Relaxed structures from a DFT study of a free-standing 0.8 nm thick (0001) film of MoP (P-6m2); 5 atomic layers, both faces Mo-terminated, with 5.5 F atoms/nm² adsorbed in an ordered layer on the top face

They can include metastable forms, forms that only their symmetry keeps from distorting, and reference structures, such as a clean host or a free molecule. Many lattices were held, and may come from another functional.

A film (1 F, 6 Mo and 4 P atoms), relaxed in PBEsol:
11
Lattice="4.8539 2.8024 0 -1.618 2.8024 0 0 0 21.4" pbc="T T F"
Mo 1.595 2.799 7.609
Mo 4.841 2.805 7.602
P 1.595 0.932 9.015
P 3.223 3.739 8.999
Mo 1.628 2.821 10.659
Mo 4.807 2.786 10.657
P 1.59 0.931 12.204
P 3.227 3.741 12.34
Mo 0.04 0.035 13.737
Mo 1.551 2.779 13.708
F 1.575 0.947 15.079

A film (1 F, 6 Mo and 4 P atoms), relaxed in PBEsol:
11
Lattice="4.8539 2.8024 0 -1.618 2.8024 0 0 0 21.4" pbc="T T F"
Mo 0.011 0.008 7.581
Mo 1.607 2.794 7.592
P -0.004 3.733 8.989
P 3.242 3.741 8.963
Mo 1.645 2.818 10.628
Mo 4.821 2.784 10.64
P 1.638 0.946 12.15
P 3.242 3.741 12.282
Mo 0.12 0.069 13.71
Mo 1.428 2.693 13.704
F 1.718 4.725 14.905

A film (1 F, 6 Mo and 4 P atoms), relaxed in PBEsol:
11
Lattice="4.8539 2.8024 0 -1.618 2.8024 0 0 0 21.4" pbc="T T F"
Mo 1.606 2.81 7.6
Mo 4.837 2.807 7.6
P 1.614 0.946 9.003
P 3.207 3.734 8.999
Mo 0.019 0.025 10.616
Mo 1.577 2.793 10.675
P 3.261 3.766 12.142
P 1.553 0.911 12.409
Mo 4.623 2.683 13.67
Mo 1.83 2.939 13.73
F 3.158 1.838 15.166

A film (1 F, 6 Mo and 4 P atoms), relaxed in r2SCAN:
11
Lattice="4.8539 2.8024 0 -1.618 2.8024 0 0 0 21.4" pbc="T T F"
Mo -0.007 0.011 7.561
Mo 1.604 2.809 7.568
P 1.615 0.947 8.986
P 3.212 3.737 8.963
Mo 0.014 0.023 10.612
Mo 1.593 2.802 10.676
P 3.272 3.772 12.153
P 1.558 0.914 12.425
Mo 4.624 2.684 13.694
Mo 1.853 2.952 13.761
F 3.095 1.801 15.211

A film (1 F, 6 Mo and 4 P atoms), relaxed in PBEsol:
11
Lattice="4.8539 2.8024 0 -1.618 2.8024 0 0 0 21.4" pbc="T T F"
Mo 0 0.004 7.63
Mo 1.631 2.814 7.619
P 1.632 0.946 9.023
P 3.237 3.741 9.035
Mo 0.02 0.015 10.67
Mo 1.611 2.802 10.674
P 1.605 0.93 12.332
P 3.263 3.756 12.28
Mo 1.675 2.839 13.7
Mo 4.806 2.778 13.82
F 4.824 2.788 15.706

A film (1 F, 6 Mo and 4 P atoms), relaxed in r2SCAN:
11
Lattice="4.8539 2.8024 0 -1.618 2.8024 0 0 0 21.4" pbc="T T F"
Mo -0.002 0.002 7.599
Mo 1.634 2.815 7.589
P 1.632 0.946 9.003
P 3.238 3.741 9.015
Mo 0.02 0.015 10.673
Mo 1.611 2.802 10.668
P 3.261 3.755 12.288
P 1.609 0.932 12.351
Mo 1.687 2.846 13.724
Mo 4.79 2.769 13.843
F 4.825 2.789 15.737
